Relaxed point defects in RbSm2CuS4 (Cmcm)

Each is one defect in a periodic cell, named by the atoms that it adds and removes. Nearby atoms may have rearranged, and its site needn't be the most stable one. Unless it was free, the lattice is the bulk crystal's, which may come from another functional.

One S vacancy (Cu10Rb10S39Sm20, charge +2), relaxed in r2SCAN:
79
Lattice="-10.0996 -6.9718 0 10.0996 -6.9718 0 0 0 13.9202" pbc="T T T"
S -0.001 -13.939 0.009
S -6.061 -6.953 0.013
S 6.062 -6.953 0.013
S -1.998 -6.939 0.048
S 1.999 -6.942 0.048
Sm 0 -8.862 0.513
Sm -4.049 -8.831 0.829
Sm 4.049 -8.831 0.829
Sm -2.017 -1.889 0.865
Sm 2.017 -1.887 0.864
S -1.926 -10.509 1.551
S 1.926 -10.508 1.551
S -4.056 -3.631 1.562
S -0.001 -3.644 1.568
S 4.054 -3.631 1.562
Rb 0.002 -12.453 3.48
Cu -2.511 -9.562 3.479
Cu 2.513 -9.562 3.479
Cu -6.103 -9.288 3.48
Cu 6.107 -9.288 3.481
S -8.089 -8.039 3.479
S -4.096 -8.018 3.479
S 4.099 -8.019 3.48
S 8.092 -8.038 3.479
Rb -6.073 -5.524 3.479
Rb -2.02 -5.503 3.48
Rb 2.022 -5.503 3.479
Rb 6.075 -5.524 3.478
Cu 0 -2.297 3.478
S -1.924 -10.508 5.407
S 1.929 -10.509 5.408
S -4.053 -3.63 5.398
S 0.002 -3.646 5.386
S 4.057 -3.629 5.399
Sm -4.044 -8.83 6.129
Sm 4.049 -8.83 6.128
Sm -2.009 -1.889 6.093
Sm 2.014 -1.888 6.093
Sm 0.002 -8.865 6.447
S -6.062 -6.957 6.943
S 6.065 -6.956 6.943
S -1.994 -6.942 6.909
S 1.998 -6.942 6.91
S 0 -13.936 6.95
Sm -2.045 -12.113 7.811
Sm 2.045 -12.114 7.812
Sm -4.036 -5.07 7.821
Sm 4.037 -5.071 7.82
Sm 0 -5.037 7.834
S -4.017 -10.313 8.509
S 4.017 -10.312 8.509
S -2.028 -3.322 8.523
S 2.03 -3.322 8.522
S 0 -10.341 8.594
Cu 0 -11.735 10.439
Rb -6.047 -8.452 10.439
Rb 6.048 -8.452 10.44
Rb -2.055 -8.423 10.439
Rb 2.056 -8.422 10.439
S -8.073 -5.913 10.439
S -4.052 -5.882 10.44
S 0.001 -5.904 10.439
S 4.053 -5.883 10.44
S 8.073 -5.913 10.438
Cu -2.021 -4.66 10.44
Cu 2.023 -4.661 10.44
Cu -6.072 -4.647 10.439
Cu 6.073 -4.647 10.439
Rb 0.001 -1.486 10.44
S 0.001 -10.341 12.285
S -4.015 -10.312 12.368
S 4.017 -10.313 12.369
S -2.026 -3.323 12.357
S 2.029 -3.322 12.356
Sm 0.002 -5.039 13.044
Sm -2.045 -12.114 13.065
Sm 2.046 -12.115 13.066
Sm -4.037 -5.068 13.059
Sm 4.038 -5.067 13.058

One Rb vacancy (Cu10Rb9S40Sm20, charge -1), relaxed in r2SCAN:
79
Lattice="-10.0996 -6.9718 0 10.0996 -6.9718 0 0 0 13.9202" pbc="T T T"
Sm -4.027 -8.857 0.859
Sm -0.003 -8.874 0.875
Sm 4.033 -8.858 0.859
Sm -2.005 -1.87 0.87
Sm 2.004 -1.874 0.868
S -2.01 -10.602 1.554
S 2.015 -10.6 1.554
S -4.042 -3.637 1.556
S -0.002 -3.643 1.562
S 4.042 -3.633 1.56
Cu -6.081 -9.271 3.476
Cu -2.003 -9.287 3.475
Cu 2.012 -9.282 3.474
Cu 6.083 -9.275 3.474
S -8.1 -8.034 3.47
S -4.047 -8.028 3.477
S 0.003 -8.017 3.475
S 4.052 -8.026 3.474
S 8.1 -8.035 3.472
Rb -6.155 -5.496 3.475
Rb -2.029 -5.498 3.474
Rb 2.03 -5.497 3.473
Rb 6.161 -5.495 3.475
Cu 0 -2.292 3.48
S -2.014 -10.602 5.395
S 2.021 -10.599 5.395
S -4.041 -3.638 5.387
S -0.001 -3.645 5.395
S 4.046 -3.636 5.394
Sm -4.024 -8.859 6.09
Sm -0.001 -8.878 6.077
Sm 4.037 -8.859 6.092
Sm -2.008 -1.868 6.081
Sm 2.008 -1.871 6.081
S -6.063 -6.976 6.955
S -2.023 -6.969 6.954
S 2.024 -6.973 6.953
S 6.065 -6.97 6.959
S 0.001 -0.051 7.063
Sm -2.007 -12.064 7.794
Sm 2.008 -12.064 7.797
Sm -4.041 -5.088 7.808
Sm 0.001 -5.098 7.81
Sm 4.039 -5.091 7.807
S -4.04 -10.308 8.515
S 0 -10.307 8.521
S 4.04 -10.307 8.519
S -2.016 -3.345 8.518
S 2.022 -3.347 8.517
Cu 0 -11.646 10.442
Rb 2.022 -8.451 10.435
Rb -6.071 -8.449 10.434
Rb -2.017 -8.449 10.435
Rb 6.071 -8.45 10.433
S -8.078 -5.896 10.436
S -4.052 -5.909 10.439
S 0.001 -5.91 10.437
S 4.054 -5.91 10.435
S 8.078 -5.895 10.433
Cu -6.067 -4.659 10.438
Cu -2.03 -4.677 10.439
Cu 2.033 -4.68 10.438
Cu 6.069 -4.657 10.435
Rb 0.002 -1.474 10.434
S -4.038 -10.308 12.354
S 0 -10.304 12.359
S 4.043 -10.309 12.357
S -2.019 -3.344 12.358
S 2.023 -3.344 12.354
Sm -2.005 -12.064 13.074
Sm 2.008 -12.063 13.072
Sm -4.039 -5.091 13.064
Sm 0.004 -5.097 13.064
Sm 4.039 -5.091 13.064
S 0.003 -0.049 13.807
S -6.07 -6.974 13.909
S -2.021 -6.969 13.909
S 2.023 -6.978 13.913
S 6.07 -6.972 13.909

One Sm vacancy (Cu10Rb10S40Sm19, charge -3), relaxed in r2SCAN:
79
Lattice="-10.0996 -6.9718 0 10.0996 -6.9718 0 0 0 13.9202" pbc="T T T"
Sm -3.875 -8.849 0.84
Sm 3.872 -8.849 0.84
Sm -2.06 -1.848 0.807
Sm 2.057 -1.849 0.808
S -4.054 -3.586 1.546
S -0.002 -3.598 1.542
S 4.052 -3.586 1.544
S -2.105 -10.686 1.598
S 2.097 -10.682 1.595
Rb -0.001 -12.402 3.385
Rb -1.99 -5.545 3.387
Rb 1.989 -5.545 3.388
Cu -6.066 -9.27 3.478
Cu -1.975 -9.312 3.473
Cu 1.974 -9.311 3.472
Cu 6.065 -9.27 3.479
S -4.028 -8.054 3.492
S -0.001 -8.078 3.501
S 4.026 -8.055 3.493
S -8.086 -8.029 3.475
S 8.085 -8.029 3.475
Rb -6.031 -5.505 3.452
Rb 6.026 -5.507 3.455
Cu 0 -2.293 3.48
S -2.04 -10.647 5.422
S 2.038 -10.648 5.422
S -4.027 -3.644 5.397
S 0 -3.642 5.399
S 4.026 -3.644 5.396
Sm 0.001 -8.851 6
Sm -4.021 -8.867 6.076
Sm 4.02 -8.868 6.077
Sm -2.023 -1.873 6.079
Sm 2.024 -1.873 6.079
S -6.056 -6.988 6.96
S -2.032 -6.976 6.98
S 2.03 -6.976 6.979
S 6.054 -6.987 6.959
S -0.001 -0.022 6.97
Sm -4.049 -5.106 7.82
Sm -0.002 -5.119 7.822
Sm 4.044 -5.106 7.82
Sm -2.009 -12.069 7.86
Sm 2.005 -12.069 7.86
S -4.046 -10.306 8.51
S -0.001 -10.323 8.516
S 4.043 -10.305 8.51
S -2.019 -3.343 8.5
S 2.016 -3.343 8.501
Cu 0 -11.643 10.446
S -8.061 -5.927 10.445
S -4.047 -5.892 10.429
S 0 -5.885 10.445
S 4.047 -5.892 10.431
S 8.059 -5.926 10.444
Cu -6.075 -4.657 10.435
Cu -2.033 -4.665 10.435
Cu 2.034 -4.666 10.437
Cu 6.075 -4.655 10.436
Rb 6.054 -8.45 10.47
Rb -6.055 -8.45 10.468
Rb -1.99 -8.447 10.503
Rb 1.989 -8.447 10.503
Rb -0.001 -1.478 10.466
S 0 -10.351 12.336
S -4.014 -10.273 12.336
S 4.014 -10.274 12.335
S 2.002 -3.351 12.364
S -2 -3.349 12.362
Sm -1.98 -11.979 13.138
Sm 1.981 -11.98 13.138
Sm -4.063 -5.078 13.089
Sm 4.067 -5.079 13.088
Sm -0.003 -5.225 13.154
S -6.059 -6.981 13.893
S 6.057 -6.981 13.891
S -2.143 -6.844 13.891
S 2.14 -6.838 13.894
S 0 -0.009 13.915

One Sm vacancy (Cu10Rb10S40Sm19, charge -2, atomic moments summing to 0.8 μB), relaxed in r2SCAN:
79
Lattice="-10.0996 -6.9718 0 10.0996 -6.9718 0 0 0 13.9202" pbc="T T T"
S -0.001 -0.003 0.004
Sm -3.904 -8.828 0.808
Sm 3.9 -8.825 0.811
Sm 2.049 -1.85 0.808
Sm -2.051 -1.848 0.809
S -4.056 -3.582 1.54
S -0.002 -3.6 1.543
S 4.051 -3.584 1.539
S -2.095 -10.644 1.591
S 2.078 -10.635 1.589
Rb -0.002 -12.408 3.392
Cu -1.972 -9.289 3.438
Cu 1.979 -9.295 3.445
Rb -6.03 -5.507 3.44
Rb -1.992 -5.545 3.377
Rb 1.993 -5.544 3.378
Rb 6.027 -5.506 3.445
Cu -6.07 -9.279 3.477
Cu 6.069 -9.278 3.479
S 0.002 -8.176 3.479
S -4.023 -8.089 3.492
S 4.024 -8.086 3.493
S -8.082 -8.032 3.476
S 8.083 -8.032 3.476
Cu 0 -2.294 3.48
S -2.04 -10.63 5.43
S 2.039 -10.629 5.429
S 0 -3.652 5.393
S 4.025 -3.65 5.398
S -4.026 -3.649 5.397
Sm -4.042 -8.868 6.105
Sm -0.002 -8.865 6.084
Sm 4.042 -8.866 6.106
Sm -2.016 -1.879 6.079
Sm 2.018 -1.88 6.078
S -6.057 -6.985 6.957
S -2.023 -6.979 6.962
S 2.02 -6.981 6.964
S 6.055 -6.985 6.957
S 0.001 -0.02 6.965
Sm -4.042 -5.104 7.822
Sm 0 -5.109 7.83
Sm 4.036 -5.106 7.823
Sm -2.015 -12.084 7.853
Sm 2.011 -12.082 7.853
S -4.045 -10.31 8.514
S -0.001 -10.327 8.515
S 4.042 -10.308 8.515
S -2.019 -3.341 8.503
S 2.017 -3.341 8.503
S -4.047 -5.89 10.43
S 0 -5.886 10.444
S 4.046 -5.892 10.43
Cu -6.076 -4.662 10.442
Cu -2.033 -4.663 10.437
Cu 2.033 -4.663 10.437
Cu 6.075 -4.659 10.438
Cu 0.001 -11.652 10.453
Rb -6.06 -8.446 10.469
Rb -1.989 -8.443 10.508
Rb 1.988 -8.443 10.51
Rb 6.057 -8.446 10.471
S -8.064 -5.91 10.451
S 8.064 -5.912 10.451
Rb 0 -1.476 10.467
S 0 -10.356 12.331
S -4.013 -10.278 12.337
S 4.013 -10.281 12.34
S -2 -3.347 12.363
S 1.999 -3.345 12.362
Sm -1.979 -11.989 13.134
Sm 1.976 -11.99 13.134
Sm 0 -5.221 13.148
Sm -4.054 -5.077 13.087
Sm 4.053 -5.076 13.083
S -6.065 -6.968 13.907
S 6.06 -6.971 13.902
S -2.139 -6.842 13.901
S 2.139 -6.839 13.906

One Cu vacancy (Cu9Rb10S40Sm20, charge -1), relaxed in r2SCAN:
79
Lattice="-10.0996 -6.9718 0 10.0996 -6.9718 0 0 0 13.9202" pbc="T T T"
S -10.099 -6.971 0.014
Sm 0 -8.851 0.855
Sm -4.023 -8.847 0.861
Sm 4.03 -8.845 0.859
Sm -2 -1.895 0.92
Sm 2.003 -1.892 0.921
S 0.003 -3.644 1.506
S -2.007 -10.616 1.557
S 2.009 -10.614 1.555
S -4.064 -3.632 1.555
S 4.065 -3.628 1.562
Rb 0.002 -12.555 3.478
Cu -5.995 -9.256 3.471
Cu -1.992 -9.291 3.479
Cu 1.996 -9.289 3.478
Cu 6.002 -9.263 3.483
S -7.953 -8.019 3.481
S -3.977 -8.03 3.48
S 0.002 -8.031 3.478
S 3.981 -8.028 3.478
S 7.956 -8.018 3.478
Rb -6.027 -5.488 3.478
Rb 6.031 -5.488 3.479
Rb -1.98 -5.433 3.478
Rb 1.985 -5.431 3.48
S -2.005 -10.616 5.402
S 2.011 -10.615 5.401
S -4.063 -3.63 5.397
S 0.001 -3.643 5.449
S 4.068 -3.633 5.406
Sm -2 -1.894 6.037
Sm 2.005 -1.897 6.04
Sm 0.003 -8.85 6.102
Sm -4.023 -8.847 6.099
Sm 4.03 -8.847 6.097
S -10.097 -6.97 6.943
S -6.055 -6.982 6.97
S -2.017 -6.977 6.967
S 2.021 -6.978 6.968
S 6.057 -6.982 6.971
Sm -2.016 -12.083 7.809
Sm 2.017 -12.081 7.809
Sm -4.041 -5.089 7.812
Sm 0.001 -5.075 7.806
Sm 4.042 -5.092 7.816
S -4.025 -10.315 8.514
S 0 -10.32 8.515
S 4.027 -10.314 8.514
S -2.035 -3.337 8.516
S 2.037 -3.339 8.518
Cu 0.001 -11.648 10.439
Rb -6.056 -8.456 10.439
Rb 6.06 -8.457 10.439
Rb -2.011 -8.441 10.439
Rb 2.014 -8.441 10.439
S -8.082 -5.91 10.439
S -4.054 -5.904 10.438
S 0.001 -5.896 10.439
S 4.056 -5.905 10.441
S 8.083 -5.91 10.439
Cu -6.071 -4.658 10.439
Cu -2.032 -4.668 10.439
Cu 2.034 -4.669 10.441
Cu 6.073 -4.658 10.439
Rb 0.002 -1.496 10.44
S -4.023 -10.314 12.364
S 0.004 -10.32 12.363
S 4.028 -10.315 12.365
S -2.033 -3.338 12.362
S 2.039 -3.338 12.364
Sm -2.013 -12.081 13.069
Sm 2.019 -12.084 13.07
Sm -4.038 -5.091 13.063
Sm 0.002 -5.076 13.071
Sm 4.044 -5.09 13.066
S -6.052 -6.983 13.906
S -2.016 -6.977 13.909
S 2.02 -6.979 13.91
S 6.06 -6.981 13.906

One interstitial S atom (Cu10Rb10S41Sm20, charge -2), loosely relaxed in r2SCAN:
81
Lattice="-10.0996 -6.9718 0 10.0996 -6.9718 0 0 0 13.9202" pbc="T T T"
S 0.021 -13.898 0.014
S -2.036 -6.927 0.008
Sm -0.008 -8.865 0.796
Sm -4.021 -8.775 0.844
Sm -2.012 -1.893 0.792
Sm 1.999 -1.809 0.846
Sm 4.038 -8.727 0.855
S 2 -10.602 1.543
S 4.044 -6.242 1.527
S -4.021 -3.626 1.545
S 4.038 -3.287 1.543
S -2.073 -10.61 1.563
S 0.05 -3.642 1.557
Rb -0.045 -12.44 3.441
Rb -1.969 -5.476 3.438
Cu 1.931 -9.37 3.518
Cu 6.146 -9.354 3.513
Cu -2.04 -9.261 3.479
Cu -6.068 -9.148 3.546
S -0.006 -8.059 3.47
S 8.085 -8.053 3.468
S -8.12 -7.965 3.511
S -4.014 -7.959 3.513
Rb -6.062 -5.423 3.462
Cu 0.004 -2.299 3.478
S 4.034 -8.363 3.654
Rb 1.997 -5.521 3.669
Rb 6.081 -5.521 3.674
S -2.017 -10.577 5.414
S -3.987 -3.697 5.45
S -0.002 -3.612 5.416
S 4.04 -3.588 5.418
S 1.969 -10.675 5.459
Sm 0.015 -8.854 6.094
Sm -4.036 -8.823 6.099
Sm -2.027 -1.883 6.094
Sm 2.015 -1.853 6.096
Sm 4.038 -8.906 6.176
S -6.06 -6.971 6.991
S -2.002 -6.975 6.974
S 2.024 -6.969 6.977
S 6.058 -6.971 6.975
S 10.085 -6.972 6.972
Sm -2.021 -12.052 7.821
Sm -4.021 -5.111 7.847
Sm 0.001 -5.081 7.823
Sm 1.998 -12.084 7.852
Sm 4.04 -5.076 7.854
S -4.031 -10.291 8.519
S -0.003 -10.302 8.52
S -2.016 -3.333 8.524
S 2.014 -3.318 8.516
S 4.038 -10.369 8.555
Cu 0.005 -11.655 10.425
Rb 2.015 -8.45 10.408
Rb 6.063 -8.454 10.406
S -0.003 -5.89 10.396
S 4.045 -5.886 10.436
S 8.085 -5.896 10.396
Cu -2.037 -4.689 10.425
Cu 2.026 -4.654 10.433
Cu 6.069 -4.65 10.436
Rb -6.063 -8.471 10.473
Rb -1.994 -8.453 10.466
S -8.093 -5.938 10.455
S -4.038 -5.943 10.454
Cu -6.064 -4.703 10.463
Rb -0.02 -1.487 10.463
S -0.019 -10.337 12.337
S 4.04 -10.307 12.339
S -1.998 -3.37 12.335
S -4.029 -10.302 12.368
S 2.013 -3.33 12.367
Sm -2.041 -12.104 13.056
Sm 2.02 -12.028 13.073
Sm -4.042 -5.061 13.076
Sm 0.028 -5.134 13.053
Sm 4.04 -5.096 13.164
S 1.759 -7.212 13.448
S 6.321 -7.21 13.441
S -6.063 -6.899 13.899

One interstitial S atom (Cu10Rb10S41Sm20, charge -1, atomic moments summing to 0.7 μB), relaxed in r2SCAN:
81
Lattice="-10.0996 -6.9718 0 10.0996 -6.9718 0 0 0 13.9202" pbc="T T T"
Sm -0.007 -8.871 0.796
Sm -4.025 -8.811 0.841
Sm 4.041 -8.763 0.788
Sm -2.014 -1.899 0.79
Sm 1.998 -1.843 0.839
S 2.02 -10.597 1.524
S -4.042 -3.624 1.523
S 4.036 -3.403 1.539
S -2.051 -10.619 1.561
S 0.024 -3.646 1.557
S 4.069 -6.272 1.807
Rb -0.017 -12.449 3.449
Rb -6.063 -5.46 3.446
Rb -2.003 -5.479 3.447
Cu -2.036 -9.267 3.477
Cu 1.965 -9.323 3.487
Cu 6.112 -9.33 3.493
Cu -6.066 -9.214 3.516
S 4.039 -8.278 3.546
S -0.005 -8.057 3.457
S 8.077 -8.057 3.455
S -8.104 -8.004 3.494
S -4.026 -7.999 3.495
Cu 0 -2.297 3.478
Rb 1.897 -5.466 3.74
Rb 6.189 -5.466 3.775
S 2.006 -10.616 5.418
S -1.989 -10.543 5.439
S -4.026 -3.649 5.42
S -0.027 -3.581 5.437
S 4.038 -3.588 5.429
Sm -4.039 -8.814 6.107
Sm 0.021 -8.822 6.101
Sm -2.036 -1.857 6.099
Sm 2.018 -1.845 6.106
Sm 4.04 -8.872 6.172
S -0.017 -13.926 6.948
S -2.006 -6.951 6.949
S 2.032 -6.95 6.969
S 6.051 -6.955 6.973
S -6.061 -6.95 6.966
Sm 1.998 -12.07 7.824
Sm -2.013 -12.039 7.832
Sm -4.024 -5.098 7.825
Sm -0.007 -5.07 7.831
Sm 4.04 -5.063 7.877
S -4.028 -10.281 8.526
S 0.006 -10.291 8.516
S 4.037 -10.335 8.524
S -2.026 -3.323 8.516
S 2.009 -3.315 8.528
Cu 0.01 -11.652 10.417
Rb 6.066 -8.451 10.399
Rb 2.014 -8.447 10.408
S -8.085 -5.927 10.428
S -4.045 -5.929 10.427
S -0.008 -5.896 10.403
S 8.091 -5.897 10.402
Cu -6.065 -4.693 10.429
Cu -2.037 -4.685 10.416
Cu 2.03 -4.67 10.436
Cu 6.07 -4.653 10.436
Rb -6.063 -8.478 10.496
Rb -2.011 -8.457 10.477
S 4.05 -5.889 10.459
Rb -0.007 -1.49 10.474
S -0.016 -10.342 12.339
S 4.041 -10.326 12.321
S -2.003 -3.376 12.335
S -4.058 -10.35 12.392
S 2.041 -3.382 12.39
Sm 0.016 -5.134 13.049
Sm -2.035 -12.106 13.05
Sm 2.018 -12.05 13.055
Sm -4.042 -5.084 13.056
Sm 4.041 -5.179 13.215
S 1.831 -7.189 13.483
S 6.25 -7.197 13.459
S 0.017 -13.928 13.917
S -2.037 -6.958 13.916
S -6.064 -6.929 13.898

One interstitial Rb atom (Cu10Rb11S40Sm20, charge +1), relaxed in r2SCAN:
81
Lattice="-10.0996 -6.9718 0 10.0996 -6.9718 0 0 0 13.9202" pbc="T T T"
Sm -4.072 -8.823 0.832
Sm -0.002 -8.823 0.832
Sm 4.076 -8.832 0.838
Sm -2.018 -1.953 0.79
Sm 2.017 -1.951 0.788
S -2.077 -10.556 1.488
S 2.069 -10.569 1.5
S 0 -3.662 1.548
S -4.029 -3.644 1.546
S 4.034 -3.64 1.542
Rb -0.034 -12.735 2.042
Cu -6.079 -9.285 3.463
Cu -2.017 -9.311 3.464
Cu 2.03 -9.311 3.467
Cu 6.09 -9.286 3.466
S -4.046 -8.059 3.464
S 0.007 -8.077 3.466
S 4.058 -8.056 3.465
S -8.104 -8.029 3.462
S 8.11 -8.026 3.467
Rb -6.036 -5.49 3.468
Rb -2.009 -5.523 3.463
Rb 2.019 -5.521 3.46
Rb 6.046 -5.487 3.462
Cu 0.003 -2.294 3.463
Rb 0.047 -12.728 4.88
S -2.057 -10.57 5.431
S 2.089 -10.555 5.444
S 0.008 -3.665 5.389
S -4.022 -3.641 5.389
S 4.039 -3.644 5.385
Sm -4.061 -8.833 6.09
Sm 0.013 -8.825 6.099
Sm 4.086 -8.824 6.096
Sm 2.029 -1.951 6.139
Sm -2.008 -1.948 6.142
S -6.083 -6.966 6.924
S -2.015 -6.985 6.937
S 2.031 -6.98 6.941
S 6.099 -6.965 6.926
S 0.006 -0.25 7.408
Sm -4.028 -5.122 7.803
Sm 0.007 -5.126 7.809
Sm 4.044 -5.12 7.803
Sm -2.062 -12.068 7.885
Sm 2.08 -12.064 7.898
S 0.007 -10.351 8.493
S -4.057 -10.312 8.512
S 4.076 -10.313 8.519
S -2.021 -3.394 8.513
S 2.035 -3.391 8.509
Cu 0.002 -11.641 10.431
Rb -6.078 -8.474 10.42
Rb -2.006 -8.467 10.423
Rb 2.02 -8.466 10.427
Rb 6.088 -8.475 10.426
S -8.062 -5.926 10.428
S -4.045 -5.943 10.424
S 0.008 -5.933 10.425
S 4.059 -5.94 10.421
S 8.069 -5.93 10.421
Cu -6.04 -4.673 10.428
Cu -2.025 -4.72 10.425
Cu 2.04 -4.715 10.421
Cu 6.054 -4.67 10.421
Rb 0.007 -1.558 10.421
S -4.064 -10.312 12.331
S 4.069 -10.313 12.337
S -2.021 -3.394 12.337
S 2.034 -3.391 12.334
S 0.004 -10.346 12.362
Sm -2.067 -12.065 12.954
Sm 2.07 -12.066 12.966
Sm -4.034 -5.121 13.044
Sm 0.009 -5.125 13.042
Sm 4.037 -5.124 13.045
S 0.004 -0.253 13.435
S -6.091 -6.97 13.914
S -2.019 -6.98 13.898
S 2.027 -6.993 13.903
S 6.098 -6.97 13.915

One interstitial Sm atom (Cu10Rb10S40Sm21, charge +3), loosely relaxed in r2SCAN:
81
Lattice="-10.0996 -6.9718 0 10.0996 -6.9718 0 0 0 13.9202" pbc="T T T"
Sm -2.093 -2.079 0.749
Sm 2.105 -2.083 0.746
Sm -4.022 -8.915 0.86
Sm 0.005 -8.943 0.871
Sm 4.036 -8.911 0.86
S 0.003 -3.679 1.528
S -4.044 -3.708 1.575
S 4.055 -3.708 1.575
S -1.888 -10.932 1.654
S 1.896 -10.931 1.66
Sm 0.004 -13.052 2.006
S -8.189 -7.822 3.302
S 8.201 -7.816 3.305
Cu -6.005 -9.271 3.412
Cu 6.011 -9.277 3.415
S -3.974 -8.115 3.44
S 3.991 -8.106 3.442
Cu 0.003 -2.176 3.372
Cu -1.977 -9.402 3.482
Cu 1.996 -9.389 3.484
S 0.007 -8.148 3.468
Rb -1.97 -5.537 3.502
Rb 1.981 -5.535 3.501
Rb -5.945 -5.499 3.593
Rb 5.959 -5.495 3.594
Rb 0.011 -12.42 4.798
S 0.006 -3.513 5.322
S -3.965 -3.519 5.367
S 3.979 -3.519 5.365
S -2.105 -10.479 5.528
S 2.123 -10.475 5.528
Sm -4.092 -8.759 6.141
Sm 4.109 -8.756 6.143
Sm -1.986 -1.83 6.148
Sm 2.002 -1.831 6.148
Sm 0.007 -8.751 6.172
S -6.086 -6.872 6.886
S -2.02 -6.892 6.901
S 2.033 -6.891 6.902
S 6.102 -6.871 6.886
S 0.007 -0.094 7.297
Sm -4.019 -5.039 7.786
Sm 0.004 -5.044 7.768
Sm 4.034 -5.037 7.784
Sm -2.071 -11.994 7.91
Sm 2.081 -11.993 7.912
S 0.004 -10.298 8.54
S -2.012 -3.296 8.485
S 2.025 -3.297 8.483
S -4.072 -10.255 8.555
S 4.086 -10.259 8.557
Cu 0.002 -11.645 10.445
S 8.07 -5.952 10.423
S -8.064 -5.947 10.425
S -4.032 -5.915 10.39
S 0.005 -5.901 10.367
S 4.048 -5.915 10.388
Cu -6.046 -4.67 10.434
Cu -2.02 -4.69 10.372
Cu 2.034 -4.695 10.368
Cu 6.06 -4.666 10.432
Rb 0.007 -1.535 10.407
Rb -6.053 -8.468 10.468
Rb -1.998 -8.454 10.474
Rb 2.01 -8.454 10.474
Rb 6.065 -8.471 10.468
S -2.01 -3.442 12.319
S 2.025 -3.444 12.314
S -4.062 -10.368 12.385
S 0.005 -10.411 12.401
S 4.077 -10.369 12.385
Sm -2.11 -12.108 12.933
Sm 2.123 -12.106 12.935
Sm -4.011 -5.215 13.027
Sm 0.008 -5.197 13.021
Sm 4.024 -5.213 13.026
S 0.007 -0.203 13.593
S -6.023 -7.084 13.879
S -1.994 -7.102 13.905
S 2.006 -7.105 13.902
S 6.035 -7.085 13.875

One interstitial Sm atom (Cu10Rb10S40Sm21, charge +2, atomic moments summing to 0.5 μB), loosely relaxed in r2SCAN:
81
Lattice="-10.0996 -6.9718 0 10.0996 -6.9718 0 0 0 13.9202" pbc="T T T"
Sm -2.1 -2.061 0.741
Sm 2.111 -2.061 0.74
Sm -3.996 -8.908 0.839
Sm 0.002 -8.943 0.845
Sm 4.01 -8.909 0.839
S 0.004 -3.677 1.537
S -4.042 -3.713 1.58
S 4.053 -3.711 1.578
S -1.901 -10.938 1.658
S 1.917 -10.931 1.66
Sm 0.01 -13.003 1.971
S -8.194 -7.831 3.322
S 8.205 -7.824 3.321
Cu -5.994 -9.279 3.412
Cu 5.999 -9.288 3.416
S -3.971 -8.115 3.441
S 3.99 -8.105 3.443
Cu 0.001 -2.191 3.384
Cu -1.98 -9.403 3.483
Cu 2.001 -9.391 3.484
S 0.008 -8.155 3.468
Rb -1.968 -5.537 3.485
Rb 1.981 -5.536 3.484
Rb -5.948 -5.507 3.574
Rb 5.963 -5.502 3.573
Rb 0.009 -12.442 4.789
S 0.007 -3.534 5.333
S -3.969 -3.532 5.368
S 3.983 -3.531 5.364
S -2.104 -10.489 5.528
S 2.122 -10.486 5.527
Sm -4.092 -8.764 6.131
Sm 4.11 -8.761 6.133
Sm -1.989 -1.838 6.128
Sm 2.004 -1.838 6.128
Sm 0.009 -8.756 6.162
S -6.085 -6.875 6.888
S -2.02 -6.898 6.902
S 2.033 -6.895 6.903
S 6.101 -6.874 6.887
S 0.006 -0.103 7.293
Sm -4.018 -5.041 7.798
Sm 0.004 -5.047 7.784
Sm 4.033 -5.039 7.796
Sm -2.069 -11.998 7.914
Sm 2.078 -11.998 7.915
S 0.005 -10.298 8.539
S -2.014 -3.295 8.483
S 2.026 -3.296 8.482
S -4.069 -10.254 8.551
S 4.083 -10.258 8.553
Cu 0.002 -11.647 10.445
S 8.068 -5.951 10.423
S -8.063 -5.947 10.427
S -4.029 -5.913 10.394
S 0.005 -5.9 10.375
S 4.045 -5.913 10.392
Cu -6.045 -4.669 10.434
Cu -2.019 -4.685 10.379
Cu 2.032 -4.69 10.376
Cu 6.059 -4.664 10.432
Rb 0.006 -1.537 10.416
Rb -6.051 -8.468 10.478
Rb -1.996 -8.456 10.49
Rb 2.008 -8.455 10.49
Rb 6.062 -8.47 10.479
S -2.012 -3.413 12.312
S 2.026 -3.416 12.309
S -4.069 -10.356 12.373
S 0.006 -10.409 12.392
S 4.082 -10.354 12.37
Sm -2.128 -12.11 12.948
Sm 2.144 -12.109 12.952
Sm -3.997 -5.219 13.056
Sm 0.005 -5.202 13.052
Sm 4.007 -5.217 13.053
S 0 -0.198 13.583
S -6.019 -7.074 13.884
S -1.988 -7.08 13.897
S 2.004 -7.082 13.898
S 6.03 -7.075 13.879
